Relaxed structures from a DFT study of one Li atom on free-standing pristine graphene

They can include metastable forms and reference structures, such as a clean host or a free molecule. Learned potentials proposed many of the starting structures, and made any amorphous part.

A slab (C72Li), relaxed in r2SCAN+rVV10:
73
Lattice="14.7285 0 0 -7.3642 12.7552 0 0 0 14" pbc="T T F"
C 1.234 0.713 6.136
C 13.493 0.713 6.136
C -0.002 1.425 6.136
C 7.363 11.329 6.136
C -6.131 12.042 6.136
C 6.128 12.042 6.136
C 3.686 0.709 6.153
C 6.137 0.708 6.16
C 8.589 0.708 6.161
C 11.041 0.709 6.154
C 2.462 1.422 6.15
C 4.911 1.418 6.158
C 7.362 1.417 6.162
C 9.814 1.418 6.159
C 12.263 1.422 6.151
C -0.001 2.845 6.15
C 2.457 2.839 6.153
C 4.91 2.835 6.159
C 7.363 2.835 6.162
C 9.817 2.835 6.161
C 12.27 2.838 6.154
C -1.231 3.547 6.154
C 1.228 3.547 6.153
C 3.683 3.545 6.158
C 6.136 3.543 6.162
C 8.589 3.543 6.163
C 11.042 3.545 6.159
C -1.229 4.963 6.159
C 1.227 4.963 6.158
C 3.682 4.962 6.16
C 6.136 4.96 6.162
C 8.59 4.96 6.163
C 11.045 4.962 6.162
C -2.458 5.67 6.161
C -0.002 5.67 6.16
C 2.454 5.67 6.16
C 4.908 5.669 6.161
C 7.362 5.668 6.162
C 9.817 5.668 6.163
C -2.455 7.086 6.162
C -0.001 7.087 6.162
C 2.453 7.086 6.161
C 4.907 7.085 6.16
C 7.363 7.085 6.16
C 9.819 7.085 6.161
C -3.683 7.793 6.161
C -1.229 7.794 6.162
C 1.226 7.794 6.162
C 3.68 7.793 6.16
C 6.135 7.791 6.158
C 8.59 7.791 6.159
C -3.681 9.21 6.159
C -1.228 9.212 6.162
C 1.226 9.212 6.162
C 3.679 9.21 6.158
C 6.134 9.207 6.153
C 8.592 9.207 6.154
C -4.908 9.916 6.154
C -2.455 9.919 6.16
C -0.002 9.92 6.162
C 2.452 9.919 6.16
C 4.905 9.916 6.153
C 7.363 9.91 6.151
C -4.902 11.333 6.15
C -2.453 11.337 6.158
C -0.001 11.337 6.161
C 2.451 11.337 6.158
C 4.9 11.333 6.151
C -3.679 12.046 6.153
C -1.228 12.046 6.16
C 1.224 12.046 6.161
C 3.676 12.045 6.154
Li 14.727 0 7.864

A slab (C72Li), relaxed in r2SCAN+rVV10:
73
Lattice="14.7285 0 0 -7.3642 12.7552 0 0 0 14" pbc="T T F"
C 1.218 0.685 6.133
C 3.681 0.689 6.148
C 8.582 0.694 6.149
C 11.034 0.693 6.144
C 13.483 0.689 6.141
C -0.017 1.399 6.134
C 2.452 1.399 6.138
C 9.808 1.403 6.148
C 12.259 1.402 6.144
C -0.017 2.824 6.141
C 2.453 2.824 6.143
C 1.218 3.537 6.145
C 4.9 7.073 6.149
C 7.355 7.072 6.146
C 9.809 7.072 6.149
C -3.692 7.78 6.149
C 3.673 7.782 6.149
C 6.127 7.78 6.144
C 8.582 7.78 6.144
C -3.691 9.196 6.145
C 3.672 9.198 6.144
C 6.126 9.196 6.139
C 8.582 9.196 6.14
C -4.919 9.904 6.141
C -2.464 9.905 6.147
C 2.445 9.907 6.146
C 4.899 9.905 6.139
C 7.354 9.903 6.137
C -4.917 11.319 6.14
C -2.462 11.322 6.147
C -0.009 11.323 6.149
C 2.445 11.323 6.145
C 4.898 11.321 6.138
C 7.353 11.319 6.135
C -6.147 12.022 6.138
C -3.689 12.029 6.144
C -1.236 12.032 6.149
C 1.218 12.032 6.148
C 3.671 12.031 6.142
C 6.124 12.028 6.136
C 6.13 0.693 6.151
C 4.904 1.402 6.151
C 7.356 1.403 6.151
C 4.905 2.821 6.154
C 7.356 2.82 6.153
C 9.808 2.82 6.151
C 12.259 2.821 6.15
C -1.246 3.534 6.153
C 3.681 3.534 6.156
C 6.13 3.53 6.155
C 8.582 3.529 6.153
C 11.034 3.53 6.153
C -1.24 4.95 6.156
C 3.676 4.95 6.156
C 6.129 4.947 6.154
C 8.582 4.946 6.153
C 11.036 4.947 6.154
C 1.218 4.956 6.158
C -2.467 5.657 6.155
C -0.011 5.659 6.157
C 2.447 5.659 6.156
C 4.902 5.657 6.153
C 7.355 5.655 6.151
C 9.808 5.655 6.152
C -2.465 7.073 6.153
C -0.01 7.075 6.156
C 2.446 7.075 6.154
C -1.238 7.782 6.153
C 1.218 7.782 6.154
C -1.237 9.198 6.151
C 1.218 9.198 6.151
C -0.01 9.907 6.15
Li 1.215 2.103 7.867
